Relaxed structures from a DFT study of one impact of a neutral 25 eV Ar atom on bare Si0.5Ge0.5(100), with buckled dimers (p(2×2)); incident along the normal, aimed at a point 0.1 Å from the highest atom, on a line that passes 0.09 Å from Ge at the top and 1.84 Å from Ge 1.7 Å below the top

They can include metastable forms, forms that only their symmetry keeps from distorting, and reference structures, such as a clean host or a free molecule. Many lattices were held, and may come from another functional. Learned potentials proposed many of the starting structures, and made any amorphous part.

A slab after an impact (56 Ge, 32 H and 56 Si atoms), relaxed in r2SCAN with the first 64 atoms held:
144
Lattice="11.0667 11.0667 0 -11.0667 11.0667 0 0 0 23.5" pbc="T T F"
H -0.809 1.954 2.036
H 0.807 3.582 2.037
H -3.584 4.721 2.046
H 1.93 4.685 2.029
H -1.934 6.326 2.044
H 3.584 6.371 2
H -6.343 7.488 2.036
H -0.83 7.505 2.044
H 4.724 7.489 2.036
H -4.725 9.119 2.042
H 0.831 9.102 2.049
H 6.342 9.119 2.042
H -9.139 10.234 2.016
H -3.599 10.225 2.018
H 1.928 10.234 2.016
H 7.467 10.225 2.018
H -7.469 11.909 2.015
H -1.946 11.907 2.006
H 3.598 11.909 2.015
H 9.121 11.907 2.006
H -6.363 12.983 2.021
H -0.809 13.021 2.036
H 4.704 12.983 2.021
H 0.807 14.649 2.037
H -4.695 14.666 2.016
H 6.372 14.666 2.016
H -3.584 15.788 2.046
H 1.93 15.752 2.029
H -1.934 17.393 2.044
H 3.584 17.437 2
H -0.83 18.571 2.044
H 0.831 20.168 2.049
Si 0 2.767 2.959
Si -2.767 5.533 2.959
Ge 2.767 5.533 2.959
Si -5.533 8.3 2.959
Si 0 8.3 2.959
Si 5.533 8.3 2.959
Ge -8.3 11.067 2.959
Ge -2.767 11.067 2.959
Ge 2.767 11.067 2.959
Ge 8.3 11.067 2.959
Ge -5.533 13.833 2.959
Si 0 13.833 2.959
Ge 5.533 13.833 2.959
Si -2.767 16.6 2.959
Ge 2.767 16.6 2.959
Si 0 19.367 2.959
Si 1.383 1.383 4.343
Ge -1.383 4.15 4.343
Si 4.15 4.15 4.343
Si -4.15 6.917 4.343
Si 1.383 6.917 4.343
Si 6.917 6.917 4.343
Ge -6.917 9.683 4.343
Ge -1.383 9.683 4.343
Ge 4.15 9.683 4.343
Ge 9.683 9.683 4.343
Ge -4.15 12.45 4.343
Si 1.383 12.45 4.343
Ge 6.917 12.45 4.343
Ge -1.383 15.217 4.343
Si 4.15 15.217 4.343
Si 1.383 17.983 4.343
Si 2.729 2.819 5.675
Si 0.042 5.528 5.689
Si -2.816 8.322 5.677
Ge 2.736 8.288 5.724
Si 8.248 8.318 5.692
Si -5.523 11.065 5.728
Si 5.533 11.077 5.708
Si 2.704 13.903 5.663
Si -5.524 16.591 5.669
Si 0.021 16.599 5.717
Ge 5.542 16.578 5.72
Ge 2.761 19.33 5.75
Ge 0.012 0.033 5.766
Ge 0.01 11.087 5.761
Ge -2.671 13.733 5.785
Ge 8.348 13.779 5.796
Ge -1.415 6.915 6.964
Ge -6.973 12.462 7.013
Ge 4.089 12.487 6.972
Ge -1.433 17.993 7.021
Si 1.342 4.13 7.103
Si -9.653 9.695 7.059
Si 1.394 9.67 7.058
Ge 6.911 9.72 7.146
Ge -4.091 15.218 7.066
Si 1.333 15.204 7.127
Si 6.936 15.186 7.06
Si -1.319 1.381 7.249
Ge 4.195 6.915 7.171
Ge -4.171 9.676 7.165
Si -1.319 12.408 7.25
Ge 4.172 17.956 7.223
Si -2.788 5.532 8.309
Si 2.759 11.052 8.318
Ge -0.011 8.297 8.423
Si -8.293 11.04 8.375
Ge 5.535 13.825 8.444
Ge 0.01 19.386 8.386
Si -2.73 16.648 8.548
Si 0.063 2.776 8.575
Ge 2.677 5.477 8.634
Si -5.527 8.287 8.623
Si 5.583 8.373 8.636
Ge -5.547 13.732 8.579
Si 0.026 13.827 8.576
Ge 2.715 16.539 8.616
Ge -2.758 11.062 8.665
Ge 8.364 11.056 8.661
Ge -5.539 16.47 8.947
Ge -1.396 4.287 9.814
Si -4.065 6.828 9.8
Si -7 9.708 9.835
Si 4.104 9.831 9.795
Si 1.454 12.345 9.792
Si -9.54 12.417 9.846
Si -1.463 9.504 9.989
Ge -1.566 15.048 10.008
Si -4.035 18.093 10.044
Ge 1.365 18.078 9.973
Si -1.374 20.584 9.967
Ge 1.547 7.144 10.089
Ge 7.074 12.62 10.093
Ge 4.017 15.046 10.088
Ge -3.927 12.647 10.192
Ge -7.079 15.05 10.272
Si 0.69 21.44 10.545
Si -0.622 6.401 10.605
Si 0.621 10.325 10.588
Si -6.133 11.771 10.585
Si 4.911 11.863 10.596
Si 6.171 15.856 10.595
Si -0.786 17.219 10.615
Si 5.251 5.934 11.407
Ge -3.101 3.402 11.541
Ge -2.433 7.789 11.461
Ge -8.707 8.842 11.46
Ge 2.482 8.98 11.52
Ge 3.087 13.206 11.525
Ge -7.929 13.089 11.634
Ge -2.26 18.918 11.55
